Relaxed structures from a DFT study of Sn on Si's site in Si3N4 (P63/m)

They can include metastable forms and reference structures, such as a clean host or a free molecule. Learned potentials proposed many of the starting structures, and made any amorphous part.

A periodic cell (N96Si71Sn, charge -2), relaxed in r2SCAN:
168
Lattice="0 -13.173 0 11.4081 -6.5865 0 -3.8027 6.5865 11.6245" pbc="T T T"
N 8.811 -11.202 0.632
N 8.668 -15.397 0.717
Si 5.393 -14.695 0.735
Si 10.13 -14.406 0.732
N 5.222 -12.955 0.729
N 1.381 -11.265 0.728
Si -0.184 -10.547 0.722
Si 7.342 -10.393 0.674
N 0.078 -8.861 0.672
N 4.812 -8.741 0.719
N 7.587 -8.701 0.71
Si 1.627 -8.105 0.722
Si 9.205 -8.096 0.737
Si 6.198 -7.697 0.725
N 1.439 -6.399 0.721
N 9.012 -6.366 0.723
N 5.2 -4.592 0.71
Si 3.594 -3.924 0.736
N 3.804 -2.198 0.72
N 0.999 -2.132 0.717
Si 2.413 -1.167 0.722
N 10.409 -17.603 2.181
Si 7.84 -15.85 2.182
N 6.212 -15.206 2.181
N 10.216 -13.572 2.182
N 2.429 -13.395 2.179
Sn 8.322 -12.634 2.181
Si 5.188 -11.989 2.179
Si 2.223 -11.686 2.179
N 3.794 -10.974 2.181
N 6.493 -10.82 2.18
Si 4.025 -9.261 2.18
N 2.445 -8.567 2.181
N 10.038 -8.513 2.179
N 6.155 -6.757 2.18
Si 1.322 -5.401 2.181
Si 8.994 -5.43 2.181
Si 6.013 -5.032 2.181
N 2.86 -4.478 2.179
N 0.085 -4.358 2.181
N 7.615 -4.391 2.18
Si 0.194 -2.745 2.179
N 8.668 -15.398 3.647
Si 5.394 -14.695 3.627
Si 10.13 -14.407 3.632
N 5.221 -12.955 3.63
N 1.381 -11.265 3.63
Si -0.185 -10.547 3.641
N 4.813 -8.741 3.641
N 7.587 -8.701 3.647
Si 1.627 -8.105 3.64
Si 9.205 -8.096 3.621
Si 6.199 -7.696 3.637
N 1.439 -6.399 3.64
N 9.013 -6.366 3.638
Si 3.595 -3.924 3.623
N 3.804 -2.198 3.64
N 0.999 -2.132 3.641
Si 2.413 -1.168 3.634
N 8.811 -11.202 3.732
Si 7.342 -10.393 3.686
N 0.078 -8.861 3.692
N 5.2 -4.592 3.651
Si -1.629 -5.074 5.021
Si 5.167 -12.005 5.09
Si 2.209 -11.671 5.089
N 3.783 -10.976 5.086
N 6.486 -10.904 5.124
Si 4.021 -9.262 5.096
N 2.446 -8.558 5.105
N -1.384 -6.817 5.066
N 6.177 -6.774 5.104
Si 1.359 -5.431 5.064
Si 8.985 -5.433 5.093
Si 6.016 -5.051 5.101
N -0.024 -4.394 5.1
N 2.777 -4.41 5.081
N 7.61 -4.389 5.106
Si 0.201 -2.683 5.067
Si 7.827 -2.675 5.088
N -1.382 -1.963 5.085
N 6.242 -1.959 5.083
N 2.416 -0.212 5.094
N -1.009 2.153 5.095
N 8.628 -15.349 6.546
N 5.214 -12.965 6.538
N 1.37 -11.21 6.538
N 8.964 -11.232 6.54
Si -0.212 -10.499 6.544
Si 7.391 -10.503 6.543
N 7.604 -8.782 6.545
Si 1.593 -8.101 6.541
Si 9.194 -8.108 6.534
Si -1.377 -7.735 6.528
Si 6.226 -7.739 6.548
N 1.406 -6.379 6.537
N 9.005 -6.382 6.546
N 5.176 -4.607 6.549
Si 3.586 -3.915 6.53
N 1.013 -2.177 6.533
N 3.805 -2.197 6.539
Si 5.396 -1.519 6.536
Si 2.419 -1.164 6.536
N 0.003 -8.785 6.553
N 4.82 -8.752 6.551
Si 5.183 -12.016 7.992
N 3.801 -10.974 7.987
N 6.582 -10.996 8.002
Si 4.014 -9.255 7.997
N 2.428 -8.553 7.999
N -1.404 -6.798 7.991
N 6.2 -6.791 8
Si 1.377 -5.429 7.985
Si -1.599 -5.074 7.98
Si 6.004 -5.066 8.01
N -0.007 -4.392 8
N 2.776 -4.407 7.981
N 7.599 -4.39 7.992
Si 0.206 -2.676 7.983
Si 7.816 -2.675 7.998
N -1.378 -1.969 7.988
N 6.232 -1.965 7.991
N 2.393 -0.205 7.987
Si -2.431 1.154 8.001
Si 2.21 1.52 7.988
N -1.024 2.173 7.995
Si 7.399 -10.5 9.447
N 0.003 -8.786 9.446
N 4.826 -8.76 9.446
N 7.608 -8.785 9.437
Si -1.382 -7.75 9.442
N 1.412 -6.378 9.444
N -2.431 -4.628 9.443
N 5.16 -4.641 9.449
Si 3.586 -3.916 9.44
N 1.014 -2.167 9.431
N 3.801 -2.194 9.434
Si -2.209 -1.516 9.445
Si 5.392 -1.522 9.447
Si 2.419 -1.155 9.44
N -2.396 0.207 9.449
N 5.201 0.204 9.441
N 1.373 1.98 9.435
N -2.788 4.408 9.449
Si 1.593 -8.103 9.452
Si 6.23 -7.733 9.461
Si -0.22 2.673 9.452
Si 5.184 -12.019 10.895
N 3.807 -10.975 10.877
N 6.597 -11.02 10.894
Si 4.024 -9.26 10.902
N 2.439 -8.546 10.904
N -1.385 -6.8 10.887
N 6.221 -6.815 10.923
Si 1.364 -5.419 10.892
Si -1.593 -5.085 10.891
N -0.019 -4.39 10.901
N 7.581 -4.394 10.887
N 2.683 -4.317 10.86
Si 0.218 -2.677 10.887
Si 7.807 -2.683 10.915
N -1.357 -1.972 10.881
N 6.223 -1.962 10.896
N 2.372 -0.188 10.882
Si -2.445 1.155 10.921
Si 2.214 1.535 10.887
N -1.025 2.175 10.901
Si 5.976 -5.073 10.967
